Relaxed surfaces of CuIr2O6 (P321)

Miller indices refer to the conventional cell with roughly a = 8.7 Å, c = 4.3 Å. A slab's termination, or an adsorbate's site, needn't be the most stable one. Unless it was free, the lattice is the bulk crystal's, which may come from another functional.

A (10-10) slab (3 Cu, 6 Ir and 18 O atoms), relaxed in RPBE:
27
Lattice="4.3667 0 0 0 8.7083 0 0 0 21.2198" pbc="T T F"
O 2.646 1.706 7.073
O 3.377 7.34 7.173
O 3.193 4.46 7.299
Cu 2.094 8.684 7.897
Ir 4.157 5.934 8.037
Ir 2.215 3.02 8.254
O 0.962 4.333 8.778
O 1.2 7.163 8.821
O 1.033 1.377 8.897
O 3.311 2.816 9.815
O 3.305 5.743 9.809
O 3.263 8.576 9.787
Ir 4.365 1.225 10.611
Cu 4.365 4.301 10.611
Ir 2.181 7.166 10.611
O 1.052 2.816 11.406
O 1.058 5.743 11.412
O 1.1 8.576 11.435
O 3.33 1.377 12.325
O 3.401 4.333 12.444
O 3.163 7.163 12.4
Ir 2.148 3.02 12.968
Ir 0.205 5.934 13.184
Cu 2.268 8.685 13.324
O 1.169 4.461 13.922
O 0.986 7.34 14.048
O 1.716 1.706 14.148

A (10-10) slab with O added as an adsorbate (6 Cu, 12 Ir and 37 O atoms), relaxed in RPBE with the first 30 atoms held:
55
Lattice="-8.7334 0 0 -4.3667 -8.7083 0 0 0 21.2198" pbc="T T F"
O -10.453 -7.002 5.824
O -6.086 -7.002 5.824
O -5.358 -1.368 5.924
O -0.991 -1.368 5.924
O -9.907 -4.247 6.048
O -5.541 -4.247 6.048
Cu -6.639 -0.024 6.647
Cu -2.272 -0.024 6.647
Ir -8.943 -2.774 6.787
Ir -4.576 -2.774 6.787
Ir -10.885 -5.688 7.004
Ir -6.518 -5.688 7.004
O -7.772 -4.375 7.527
O -3.405 -4.375 7.527
O -12.067 -7.331 7.647
O -7.701 -7.331 7.647
O -7.534 -1.546 7.571
O -3.167 -1.546 7.571
O -5.471 -0.132 8.537
O -1.104 -0.132 8.537
O -9.789 -5.892 8.565
O -5.422 -5.892 8.565
O -9.796 -2.966 8.559
O -5.429 -2.966 8.559
Ir -8.735 -7.483 9.361
Ir -4.369 -7.483 9.361
Cu -8.735 -4.407 9.361
Cu -4.369 -4.407 9.361
Ir -6.552 -1.543 9.361
Ir -2.185 -1.543 9.361
O -7.678 -5.898 10.133
O -3.282 -5.909 10.116
O -7.641 -2.99 10.166
O -7.635 -0.134 10.181
O -3.254 -0.114 10.172
O -3.347 -2.909 10.27
O -9.776 -7.328 11.062
O -5.398 -7.342 11.082
O -9.71 -4.376 11.144
O -5.548 -1.49 11.14
O -1.15 -1.53 11.097
O -5.295 -4.505 11.193
Ir -10.957 -5.686 11.701
Ir -6.622 -5.722 11.72
Ir -8.544 -2.787 11.913
Cu -2.086 -0.043 12.034
Ir -4.256 -2.826 12.076
Cu -6.475 -0.024 12.067
O -7.606 -4.279 12.635
O -3.075 -4.231 12.684
O -3.194 -1.455 12.748
O -7.756 -1.392 12.782
O -11.41 -7.005 12.868
O -7.036 -7.043 12.891
O -5.399 -2.972 13.409

A (10-10) slab with CO added as an adsorbate (1 C, 6 Cu, 12 Ir and 37 O atoms), relaxed in RPBE with the first 30 atoms held:
56
Lattice="-8.7334 0 0 -4.3667 -8.7083 0 0 0 21.2198" pbc="T T F"
O -10.453 -7.002 5.824
O -6.086 -7.002 5.824
O -5.358 -1.368 5.924
O -0.991 -1.368 5.924
O -9.907 -4.247 6.048
O -5.541 -4.247 6.048
Cu -6.639 -0.024 6.647
Cu -2.272 -0.024 6.647
Ir -8.943 -2.774 6.787
Ir -4.576 -2.774 6.787
Ir -10.885 -5.688 7.004
Ir -6.518 -5.688 7.004
O -7.772 -4.375 7.527
O -3.405 -4.375 7.527
O -12.067 -7.331 7.647
O -7.701 -7.331 7.647
O -7.534 -1.546 7.571
O -3.167 -1.546 7.571
O -5.471 -0.132 8.537
O -1.104 -0.132 8.537
O -9.789 -5.892 8.565
O -5.422 -5.892 8.565
O -9.796 -2.966 8.559
O -5.429 -2.966 8.559
Ir -8.735 -7.483 9.361
Ir -4.369 -7.483 9.361
Cu -8.735 -4.407 9.361
Cu -4.369 -4.407 9.361
Ir -6.552 -1.543 9.361
Ir -2.185 -1.543 9.361
O -7.672 -5.901 10.142
O -3.313 -5.898 10.148
O -3.293 -2.977 10.159
O -7.677 -2.944 10.224
O -7.63 -0.127 10.163
O -3.269 -0.129 10.176
O -9.777 -7.347 11.088
O -5.409 -7.333 11.058
O -5.525 -1.53 11.108
O -1.211 -1.509 11.134
O -9.693 -4.42 11.225
O -5.34 -4.376 11.175
Ir -10.971 -5.726 11.723
Ir -6.583 -5.688 11.706
Ir -4.168 -2.789 11.922
Cu -6.455 -0.066 12.03
Ir -8.617 -2.832 12.056
Cu -2.108 -0.02 12.055
O -7.513 -4.317 12.728
O -3.215 -4.271 12.664
O -3.38 -1.383 12.792
O -7.655 -1.328 12.793
O -11.412 -7.046 12.892
O -7.028 -7.018 12.87
C -9.481 -2.846 13.75
O -9.894 -2.846 14.821

A (10-10) slab with CO added as an adsorbate (1 C, 6 Cu, 12 Ir and 37 O atoms), relaxed in RPBE with the first 30 atoms held:
56
Lattice="-8.7334 0 0 -4.3667 -8.7083 0 0 0 21.2198" pbc="T T F"
O -10.453 -7.002 5.824
O -6.086 -7.002 5.824
O -5.358 -1.368 5.924
O -0.991 -1.368 5.924
O -9.907 -4.247 6.048
O -5.541 -4.247 6.048
Cu -6.639 -0.024 6.647
Cu -2.272 -0.024 6.647
Ir -8.943 -2.774 6.787
Ir -4.576 -2.774 6.787
Ir -10.885 -5.688 7.004
Ir -6.518 -5.688 7.004
O -7.772 -4.375 7.527
O -3.405 -4.375 7.527
O -12.067 -7.331 7.647
O -7.701 -7.331 7.647
O -7.534 -1.546 7.571
O -3.167 -1.546 7.571
O -5.471 -0.132 8.537
O -1.104 -0.132 8.537
O -9.789 -5.892 8.565
O -5.422 -5.892 8.565
O -9.796 -2.966 8.559
O -5.429 -2.966 8.559
Ir -8.735 -7.483 9.361
Ir -4.369 -7.483 9.361
Cu -8.735 -4.407 9.361
Cu -4.369 -4.407 9.361
Ir -6.552 -1.543 9.361
Ir -2.185 -1.543 9.361
O -3.321 -5.914 10.115
O -7.654 -5.899 10.157
O -7.617 -2.981 10.153
O -3.304 -2.978 10.211
O -3.288 -0.158 10.189
O -7.602 -0.096 10.245
O -9.71 -7.342 11.047
O -9.788 -4.477 11.03
O -5.382 -7.341 11.082
O -1.239 -1.55 11.122
O -5.676 -1.601 11.192
O -5.261 -4.427 11.325
Ir -10.857 -5.961 11.644
Ir -6.607 -5.698 11.766
Ir -4.286 -2.636 11.879
Ir -8.929 -3.066 12.026
Cu -2.138 -0.032 12.051
Cu -7.636 -0.081 12.382
O -7.699 -4.411 12.715
O -2.868 -4.078 12.814
O -3.393 -1.332 12.787
O -7.041 -7.063 12.886
O -11.674 -7.028 12.867
O -8.105 -1.72 12.979
C -1.763 -3.507 13.4
O -10.371 -3.272 14.568

A (10-10) slab with CO added as an adsorbate (1 C, 6 Cu, 12 Ir and 37 O atoms), relaxed in RPBE with the first 30 atoms held:
56
Lattice="-8.7334 0 0 -4.3667 -8.7083 0 0 0 21.2198" pbc="T T F"
O -10.453 -7.002 5.824
O -6.086 -7.002 5.824
O -5.358 -1.368 5.924
O -0.991 -1.368 5.924
O -9.907 -4.247 6.048
O -5.541 -4.247 6.048
Cu -6.639 -0.024 6.647
Cu -2.272 -0.024 6.647
Ir -8.943 -2.774 6.787
Ir -4.576 -2.774 6.787
Ir -10.885 -5.688 7.004
Ir -6.518 -5.688 7.004
O -7.772 -4.375 7.527
O -3.405 -4.375 7.527
O -12.067 -7.331 7.647
O -7.701 -7.331 7.647
O -7.534 -1.546 7.571
O -3.167 -1.546 7.571
O -5.471 -0.132 8.537
O -1.104 -0.132 8.537
O -9.789 -5.892 8.565
O -5.422 -5.892 8.565
O -9.796 -2.966 8.559
O -5.429 -2.966 8.559
Ir -8.735 -7.483 9.361
Ir -4.369 -7.483 9.361
Cu -8.735 -4.407 9.361
Cu -4.369 -4.407 9.361
Ir -6.552 -1.543 9.361
Ir -2.185 -1.543 9.361
O -7.661 -5.928 10.114
O -3.258 -5.922 10.142
O -7.64 -2.98 10.219
O -3.236 -3.038 10.187
O -7.653 -0.159 10.192
O -3.292 -0.152 10.232
O -5.384 -7.287 11.009
O -5.5 -4.422 11.007
O -5.509 -1.571 11.109
O -9.687 -7.417 11.165
O -9.655 -4.483 11.302
O -1.271 -1.676 11.472
Ir -6.536 -5.922 11.769
Ir -10.965 -5.805 11.776
Ir -4.394 -3.069 11.828
Ir -8.411 -3.001 12.03
Cu -7.714 -8.284 12.13
Cu -6.463 -0.156 12.058
O -3.345 -4.445 12.646
C -1.922 -1.949 12.609
O -7.4 -4.421 12.768
O -3.17 -1.578 12.786
O -7.578 -1.524 12.808
O -11.433 -7.154 12.897
O -6.978 -6.963 13.217
O -10.004 -2.605 13.478

A (0001) slab (9 Cu, 18 Ir and 54 O atoms, net moment 8.4 μB), relaxed in r2SCAN with the first 36 atoms held:
81
Lattice="8.5877 0 0 -4.2939 7.4372 0 0 0 27.0728" pbc="T T F"
O -0.061 3.293 11.343
O 1.472 5.738 11.343
O -1.411 5.843 11.343
O 1.464 0.769 11.423
O 4.423 0.823 11.388
O 7.19 0.884 11.423
O 2.795 3.195 11.388
O 5.663 3.419 11.388
O 4.228 5.785 11.423
Cu 0 0 12.453
Ir 2.977 0.003 12.455
Ir 7.096 2.577 12.455
Ir 2.808 4.857 12.455
O -0.049 1.66 13.472
O 1.372 4.029 13.522
O -1.491 4.234 13.522
O 0.119 6.611 13.522
O 2.881 6.565 13.472
O -2.832 6.65 13.472
O 2.883 1.602 13.559
O 5.758 1.696 13.559
O 4.24 4.139 13.559
Ir 5.843 0 14.585
Ir 1.372 2.377 14.585
Cu 4.294 2.479 14.605
Cu 0 4.958 14.575
Ir -2.922 5.06 14.585
O -0.061 3.293 15.606
O 1.472 5.738 15.606
O -1.411 5.843 15.606
O 1.464 0.769 15.685
O 4.423 0.823 15.65
O 7.19 0.884 15.685
O 2.795 3.195 15.65
O 5.663 3.419 15.65
O 4.228 5.785 15.685
Cu 0 0 6.734
O 1.818 0.344 6.836
O 7.381 1.402 6.836
O 3.683 5.691 6.836
Ir 2.709 0.047 8.377
Ir 7.193 2.322 8.377
Ir 2.98 5.068 8.377
O 0.332 1.85 8.892
O -2.858 6.225 8.892
O 2.526 6.799 8.892
O 2.924 1.689 9.228
O 5.663 1.688 9.228
O 4.294 4.06 9.228
O -1.448 4.055 9.255
O 1.506 4.156 9.255
O -0.058 6.664 9.255
Ir 5.793 0.012 10.326
Ir 1.408 2.414 10.326
Cu 0 4.958 10.318
Ir 5.681 5.011 10.326
Cu 4.294 2.479 10.394
Cu 0 0 16.725
Ir 2.978 0.027 16.71
Ir 7.075 2.565 16.71
Ir 2.828 4.844 16.71
O -0.048 1.684 17.764
O -1.439 4.12 17.839
O 1.445 4.131 17.839
O -2.812 6.637 17.764
O -0.006 6.623 17.839
O 2.86 6.554 17.764
O 2.874 1.548 17.88
O 5.81 1.715 17.88
O 4.197 4.174 17.88
Ir 1.385 2.546 18.784
Ir -2.781 4.965 18.784
Ir 1.396 7.363 18.784
Cu 4.294 2.479 19.054
O 4.869 0.941 20.041
O 2.674 2.75 20.041
O 0.118 3.184 19.973
O 5.338 3.746 20.041
O -1.596 5.743 19.973
O 1.478 5.948 19.973
Cu 0 4.958 20.251

A (10-10) slab (6 Cu, 12 Ir and 36 O atoms, net moment 9 μB), relaxed in r2SCAN:
54
Lattice="4.2626 0 0 0 8.5877 0 0 0 28.5851" pbc="T T F"
O 2.602 1.685 7.105
O 3.264 7.289 7.187
O 3.112 4.431 7.315
Cu 2.066 -0.001 7.951
Ir 4.051 5.894 8.032
Ir 2.166 2.998 8.256
O 0.94 4.306 8.824
O 1.155 7.074 8.824
O 1.038 1.359 8.906
O 3.256 2.808 9.775
O 3.25 5.652 9.787
O 3.201 8.441 9.758
Ir 0.008 1.258 10.567
Cu 0.057 4.263 10.598
Ir 2.133 7.045 10.567
O 1.047 2.796 11.336
O 1.069 8.457 11.409
O 1.042 5.69 11.465
O 3.164 1.388 12.182
O 3.246 4.333 12.229
O 3.15 7.112 12.279
Ir 2.14 2.903 12.95
Cu 2.13 8.573 13.071
Ir 0.005 5.77 13.153
O 1.072 1.478 13.781
O 1.107 4.332 13.866
O 1.066 7.206 13.99
O 3.2 2.911 14.6
O 3.155 0.043 14.737
O 3.195 5.779 14.811
Ir 0.006 1.477 15.443
Cu 2.148 4.28 15.523
Ir 2.129 7.194 15.645
O 1.114 2.822 16.32
O 1.016 0.027 16.356
O 1.097 5.683 16.4
O 3.222 1.383 17.131
O 3.204 4.153 17.18
O 3.214 7.084 17.272
Ir 2.14 2.751 18.026
Ir 0.002 5.547 18.02
Cu 4.216 8.554 17.997
O 1.018 1.368 18.802
O 1.078 4.161 18.831
O 1.008 7.102 18.824
O 3.237 5.653 19.682
O 3.332 0.018 19.778
O 3.118 2.786 19.763
Ir 2.108 7.293 20.336
Ir 0.225 1.598 20.563
Cu 2.213 4.293 20.634
O 1.164 0.135 21.282
O 1.013 3.002 21.395
O 1.672 5.973 21.483

A (11-21) slab (12 Cu, 24 Ir and 72 O atoms, net moment 17.3 μB), relaxed in r2SCAN with the first 43 atoms held:
108
Lattice="9.5874 0 0 -1.951 9.3868 0 0 0 26.3618" pbc="T T F"
Cu 0.901 8.965 10.966
O 6.776 1.946 11.164
O 2.978 4.908 11.191
O -0.827 8.081 11.255
Ir 6.302 0.05 11.418
Ir -1.234 6.185 11.415
Ir 2.46 3.02 11.538
O 7.774 4.338 11.633
O 3.976 7.505 11.686
O 1.974 1.123 11.799
Ir 5.967 3.569 11.918
Ir 2.28 6.569 11.918
Ir 0.226 0.278 12.043
O 0.526 5.722 12.172
O 6.094 8.874 12.191
O 4.234 2.665 12.255
Cu 5.686 6.989 12.463
O 8.984 1.951 12.713
O 1.482 8.188 12.672
O 5.168 5.135 12.764
O 5.594 0.318 13.21
O 7.448 6.525 13.152
O 1.649 3.336 13.306
O 6.439 2.852 13.676
O 2.665 5.802 13.707
O -1.153 8.967 13.773
Cu 4.747 1.907 13.991
Cu 0.888 5.02 13.97
O 8.672 4.276 14.189
O 4.873 7.238 14.216
O 3.019 1.023 14.28
Ir 8.197 2.379 14.443
Ir 0.662 8.514 14.44
Ir 4.356 5.349 14.563
O 7.822 0.448 14.711
O 0.082 6.667 14.658
O 3.869 3.452 14.824
Ir 7.862 5.899 14.943
Ir 4.175 8.898 14.943
Ir 2.121 2.607 15.068
O 0.353 1.817 15.216
O 2.422 8.052 15.197
O 6.129 4.995 15.28
O -0.28 4.977 7.262
O 5.411 8.087 7.312
O 8.573 1.016 7.528
O 0.811 7.406 7.471
O 4.759 4.325 7.719
Cu 6.788 0.408 7.773
Cu -0.919 6.673 7.829
O 2.905 9.073 8.047
O 1.019 2.591 8.162
O 6.896 5.837 8.168
O 5.866 2.026 8.378
Ir 2.347 7.186 8.426
Ir 6.397 3.925 8.467
Ir 0.48 0.778 8.554
O 2.043 5.19 8.563
O 7.739 8.201 8.648
Ir 0.339 4.246 8.842
Ir 4.116 1.251 8.947
Ir 5.935 7.392 8.944
O 8.185 3.379 9.103
O 4.128 6.609 9.064
O 2.318 0.366 9.16
Cu 3.739 4.68 9.349
O 3.291 2.809 9.733
O -0.437 5.803 9.714
O 5.109 9.004 9.731
O 5.484 4.23 10.152
O 1.672 7.358 10.203
O 9.277 1.003 10.282
O 4.524 0.501 10.662
O 0.789 3.47 10.657
O 6.557 6.656 10.7
Cu 8.59 2.717 10.948
Cu 7.566 9.353 15.484
O 5.301 1.108 15.72
O 7.046 7.507 15.724
O 1.317 4.29 15.752
O 7.449 2.719 16.202
O -0.261 8.879 16.164
O 3.489 5.722 16.285
O 2.713 1.983 16.748
O 8.318 5.237 16.724
O 4.551 8.158 16.748
Cu 6.632 4.307 17.093
Cu 2.738 7.424 17.101
O 8.703 0.204 17.276
O 4.888 3.415 17.374
Ir 0.488 4.691 17.416
Ir 4.477 1.519 17.507
O 0.906 6.615 17.536
Ir 6.267 7.655 17.486
O 1.917 9.052 17.763
Ir 7.916 1.905 17.896
O 0.108 2.792 17.899
O 5.745 5.833 17.926
Ir 3.911 5.001 18.027
Ir 0.014 8.369 17.977
O 6.237 1.09 18.223
O 7.945 7.499 18.345
O 2.17 4.155 18.374
Cu 1.863 2.247 18.641
O 7.325 3.47 18.674
O 3.32 6.558 18.766
O 1.51 0.455 18.955
O 3.668 1.95 19.126

A (11-21) slab (12 Cu, 24 Ir and 72 O atoms, net moment 17 μB), relaxed in r2SCAN with the first 45 atoms held:
108
Lattice="9.5874 0 0 -1.951 9.3868 0 0 0 26.0325" pbc="T T F"
O 8.462 1.142 10.74
O 4.644 4.308 10.806
Cu 6.685 0.361 11.003
Cu -0.994 6.635 11.024
O 1.083 2.578 11.25
O 2.93 9.003 11.223
O 6.865 5.751 11.313
Ir 6.459 3.855 11.473
Ir 2.456 7.107 11.477
Ir 0.565 0.69 11.596
O 5.879 2.008 11.692
O 2.08 5.175 11.744
O 7.716 8.18 11.857
Ir 4.072 1.239 11.976
Ir 0.385 4.239 11.976
Ir 5.967 7.335 12.101
O 8.219 3.393 12.23
O 4.199 6.544 12.25
O 2.339 0.336 12.313
Cu 3.79 4.659 12.522
O -0.413 5.859 12.731
O 3.273 2.805 12.822
O 5.138 9.008 12.772
O 5.553 4.196 13.21
O 1.748 7.375 13.269
O 9.341 1.006 13.365
O 4.544 0.522 13.735
O 0.77 3.472 13.765
O 6.539 6.638 13.831
Cu 8.58 2.69 14.028
Cu 0.901 8.965 14.05
O 6.776 1.946 14.248
O 2.978 4.908 14.275
O -0.827 8.081 14.339
Ir 6.302 0.05 14.502
Ir -1.234 6.185 14.498
Ir 2.46 3.02 14.622
O 7.774 4.338 14.717
O 3.976 7.505 14.769
O 1.974 1.123 14.882
Ir 5.967 3.569 15.002
Ir 2.28 6.569 15.002
Ir 0.226 0.278 15.126
O 0.526 5.722 15.256
O 6.094 8.874 15.275
O 7.391 2.634 7.328
O -0.448 8.815 7.288
O 3.506 5.713 7.407
O 8.51 5.072 7.536
O 4.662 8.055 7.596
O 2.858 1.961 7.771
Cu 6.778 4.328 7.901
Cu 2.922 7.418 7.866
O 8.642 0.236 8.229
O 1.053 6.694 8.15
O 4.979 3.47 8.261
Ir 4.482 1.565 8.54
Ir 0.445 4.819 8.498
O 2.013 9.04 8.476
O 0.134 2.827 8.621
Ir 6.181 7.816 8.606
O 5.818 5.847 8.704
Ir 0.162 8.3 8.836
Ir 8.009 1.9 8.917
Ir 4.028 5.02 9.035
O 2.233 4.232 9.145
O 6.269 1.028 9.177
O 8.003 7.362 9.224
Cu 1.829 2.315 9.406
O 1.375 0.454 9.801
O 7.247 3.471 9.769
O 3.244 6.659 9.816
O 3.578 1.897 10.216
O -0.228 5.01 10.266
O 5.426 8.046 10.343
O 0.716 7.569 10.631
O 4.213 2.694 15.402
Cu 5.675 7.023 15.545
O 1.49 8.207 15.732
O 9.022 1.968 15.8
O 5.167 5.182 15.792
O 7.439 6.541 16.233
O 5.529 0.392 16.255
O 1.595 3.403 16.353
O 6.428 2.908 16.778
O 2.667 5.834 16.804
O -1.087 8.998 16.829
Cu 0.843 5.079 17.134
Cu 4.719 1.976 17.195
O 4.873 7.272 17.348
Ir 8.176 2.36 17.461
Ir 0.691 8.487 17.462
O 2.976 1.011 17.648
O 8.597 4.276 17.594
Ir 4.382 5.33 17.554
O 7.768 0.483 17.879
O 0.073 6.698 17.872
Ir 4.066 8.968 17.95
O 3.85 3.509 18.024
Ir 7.73 6.001 18.038
Ir 2.013 2.674 18.103
O 2.402 8.138 18.282
O 0.285 1.802 18.417
O 6.069 5.172 18.414
Cu 7.585 9.24 18.483
O 5.459 1.145 18.754
O 1.417 4.249 18.803
O 7.434 7.503 19.028

A (12-31) slab (15 Cu, 30 Ir and 90 O atoms, net moment 18 μB), relaxed in r2SCAN with the first 51 atoms held:
135
Lattice="9.5874 0 0 0.0558 12.1006 0 0 0 27.0125" pbc="T T F"
O 1.198 1.184 11.338
O 7.507 5.243 11.287
O 4.419 9.347 11.269
Ir 5.232 11.145 11.494
O 5.987 0.811 11.82
O 3.767 2.327 11.945
O 2.722 4.809 11.86
O 9.061 8.751 11.853
O 6.922 10.286 11.941
O 0.413 6.226 11.976
Ir 1.725 11.522 12.045
Ir 1.234 7.992 12.312
Cu 0.994 4.515 12.742
O 5.388 5.741 12.658
Ir 7.307 8.493 12.699
O 2.139 9.727 12.662
O 8.552 1.688 12.765
O 6.345 3.237 12.779
O 3.048 7.322 12.761
O 9.505 11.232 12.813
Cu 3.902 9.036 13.121
Ir 7.132 4.965 13.217
Ir 3.62 5.588 13.448
O 4.714 10.787 13.38
Cu 6.749 1.464 13.508
O 1.507 2.775 13.49
O 7.84 6.755 13.495
O 2.468 0.258 13.616
O 5.612 8.255 13.633
O 8.89 4.195 13.685
Ir 3.281 2.056 13.841
O 4.092 3.822 14.167
O 0.827 7.821 14.207
O 7.166 11.763 14.2
O 4.971 1.197 14.288
O 1.872 5.339 14.292
O 8.106 9.238 14.322
Ir 9.361 2.433 14.392
Ir 8.926 11.004 14.658
O 0.188 0.638 15.009
O 3.493 8.753 15.005
Ir 5.412 11.504 15.045
O 6.657 4.7 15.112
O 4.45 6.249 15.125
Cu 8.686 7.527 15.089
O 1.153 10.334 15.108
O 7.554 2.144 15.159
Cu 2.007 12.047 15.468
Ir 5.236 7.977 15.564
O 2.763 1.699 15.727
Ir 1.725 8.6 15.795
O 4.658 0.111 7.087
O 3.344 2.375 7.209
O 6.029 3.197 7.372
O 6.695 10.593 7.35
Ir 5.06 1.735 7.726
O 0.67 9.123 7.876
Cu 4.902 10.52 7.922
O 9.175 11.541 7.916
O 1.858 0.353 8.026
O 7.01 1.141 8.036
Ir 1.771 2.166 8.244
O 2.816 7.558 8.242
Cu 7.786 2.919 8.363
Ir 1.242 10.75 8.468
Cu 0.997 7.531 8.657
O 8.523 4.615 8.753
O 5.285 8.811 8.777
O 3.121 10.143 8.786
Ir 7.492 11.514 8.75
O 6.324 6.402 8.876
O 9.561 2.106 9.004
O 2.177 3.765 9.016
Ir 7.049 8.053 9.254
O 8.796 7.215 9.447
O 4.501 1.852 9.527
O 1.282 5.905 9.53
O 7.949 9.777 9.504
Ir 3.57 8.457 9.695
O 5.775 11.392 9.669
Ir 3.028 5.095 9.998
O 7.267 2.682 10.311
O 4.894 4.295 10.297
Ir 9.151 5.418 10.281
O 4.038 6.698 10.349
O 8.252 0.192 10.413
Cu 2.794 1.618 10.422
O 0.912 10.769 10.367
O 1.819 8.265 10.536
Cu 5.794 5.939 10.707
Ir 9.003 1.925 10.881
Ir 5.516 2.581 11.109
O 0.185 3.714 11.125
O 6.564 7.711 11.085
O 3.457 11.833 11.136
Cu 8.702 10.544 11.176
O 0.524 3.284 15.899
Cu 4.837 4.476 15.924
O 9.159 5.789 15.861
O 6.994 7.234 16.004
O 5.843 9.785 15.998
O 3.674 11.275 15.954
Ir 1.332 5.039 16.2
O 8.445 10.821 16.487
O 2.1 6.819 16.623
O 9.499 8.402 16.604
O 6.11 0.17 16.701
O 3.048 4.19 16.683
Ir 7.424 5.473 16.79
O 5.201 2.703 16.871
Ir 6.996 1.934 16.962
Ir 3.3 2.331 17.437
O 4.769 7.477 17.396
O 1.53 11.831 17.365
O 7.884 3.66 17.515
O 5.74 5.204 17.485
O 2.535 9.291 17.467
O 8.786 1.344 17.575
Cu 6.639 10.642 17.604
Ir 3.297 11.021 17.846
Cu 0.082 3.063 17.949
O 0.823 4.786 17.973
Ir 9.283 11.601 18.035
O 3.791 0.692 18.271
O 8.059 6.458 18.308
O 1.763 2.45 18.42
Cu 2.563 7.318 18.38
Ir 8.949 8.129 18.434
O 7.074 8.949 18.403
O 0.06 9.91 18.785
O 7.622 11.611 18.85
Ir 5.22 8.452 18.917
O 4.774 10.28 18.867
O 0.866 7.414 19.137
O 3.798 7.66 19.731

A (21-31) slab (15 Cu, 30 Ir and 90 O atoms, net moment 20.5 μB), relaxed in r2SCAN with the first 50 atoms held:
135
Lattice="9.5874 0 0 -0.0558 12.1006 0 0 0 26.8921" pbc="T T F"
Ir 6.251 10.985 11.176
Ir 0.17 11.612 11.407
Cu 6.643 7.509 11.483
O 9.014 1.239 11.835
Ir 0.505 8.08 11.803
O 1.707 2.682 11.863
O 2.693 5.202 11.853
O 5.765 9.213 11.903
O 4.914 6.726 11.984
O 8.024 10.821 11.959
Ir 4.016 8.456 12.351
O 0.129 6.276 12.545
O 6.511 2.12 12.581
Ir 4.508 4.93 12.613
O 3.187 10.244 12.582
O 8.719 3.638 12.715
O 2.248 7.728 12.692
O 5.44 11.733 12.81
Cu 4.734 1.429 13.031
Ir 8.021 5.428 13.004
O 3.928 3.196 13.286
O 7.223 7.184 13.329
O 0.642 11.357 13.289
O 2.93 0.763 13.43
Cu 1.839 5.971 13.427
Ir 8.202 1.896 13.523
O 6.268 4.671 13.461
O 9.384 8.787 13.471
Ir 2.121 2.523 13.754
Cu 8.538 10.521 13.83
Ir 2.4 11.091 14.15
O 7.716 0.125 14.25
O 1.322 4.251 14.181
O 3.602 5.694 14.209
O 4.588 8.214 14.2
O 0.388 1.732 14.306
O 6.809 9.738 14.331
Ir 5.912 11.468 14.697
O 5.138 1.155 14.928
O 8.406 5.132 14.928
O 2.025 9.288 14.892
Ir 6.403 7.942 14.959
O 4.143 10.74 15.039
O 1.027 6.65 15.062
O 7.391 2.644 15.156
Cu 6.629 4.441 15.378
Ir 0.329 8.439 15.35
O 2.593 2.268 15.636
O 5.823 6.208 15.633
O 9.118 10.196 15.676
O 8.795 11.747 7.261
O 5.951 0.094 7.782
O 2.628 8.028 7.845
O 4.632 9.737 8.047
O 1.547 5.608 8.211
Cu 0.908 7.359 8.176
O 9.496 9.121 8.186
Ir 0.518 10.857 8.159
Ir 4.319 11.58 8.403
O 6.561 5.088 8.483
O 8.608 6.822 8.615
Cu 7.616 0.111 8.674
O 3.467 1.092 8.671
Ir 4.175 8.033 8.849
O 2.297 10.829 8.752
O 5.541 2.753 8.897
Cu 4.827 4.49 8.996
Ir 7.793 8.549 9.105
O 3.862 6.162 9.419
O 0.952 2.189 9.469
Ir 8.09 5.102 9.49
O 6.033 7.763 9.55
O 7.064 10.269 9.517
O 3.094 3.751 9.564
O 9.299 11.973 9.558
Ir 2.083 5.429 9.957
O 7.823 3.231 10.134
Ir 2.614 1.916 10.233
O 6.778 0.631 10.305
O 0.294 4.702 10.288
O 1.246 7.209 10.273
O 4.514 11.176 10.285
O 3.451 8.718 10.479
Ir 6.086 2.449 10.639
Cu 2.734 10.532 10.693
O 8.305 8.294 10.948
O 2.036 0.194 10.989
Cu 9.548 2.913 11.013
O 5.331 4.177 11.047
O 0.931 9.839 10.984
O 4.37 1.656 11.132
O 7.421 5.751 11.147
O 4.878 3.772 15.812
O 8.145 7.763 15.774
Cu 3.72 9.022 15.757
O 1.645 11.86 15.764
Ir 0.529 4.92 15.873
Ir 4.043 5.533 16.11
Cu 0.891 1.551 16.216
O 3.232 7.296 16.445
Ir 4.31 2.004 16.547
O 6.493 11.276 16.48
O 8.749 0.789 16.618
O 2.313 4.737 16.623
O 5.468 8.69 16.564
O 9.567 3.205 16.705
Ir 7.753 2.435 17.045
O 0.75 8.138 17.266
Ir 8.269 11.128 17.277
O 3.937 0.208 17.395
O 6.019 1.591 17.401
O 2.885 9.718 17.442
O 9.233 5.59 17.514
Ir 2.106 11.502 17.604
O 4.81 5.427 17.924
O 1.509 1.081 17.961
O 7.656 9.454 18.024
O 3.702 2.755 18.124
Ir 2.487 7.864 18.111
O 0.425 10.783 18.1
O 7.073 3.716 18.185
Cu 5.672 12.073 18.296
Ir 5.734 8.876 18.424
Cu 2.85 4.316 18.453
Cu 8.846 8.181 18.569
Ir 6.518 5.398 18.734
O 7.508 12.003 18.735
O 2.232 6.088 18.83
O 6.705 7.291 18.832
O 4.115 8.049 19.022
O 5.262 10.491 19.097
Ir 0.314 5.655 19.245
O 1.067 4.144 19.748
O 8.085 5.449 19.772
O 0.441 7.417 19.797
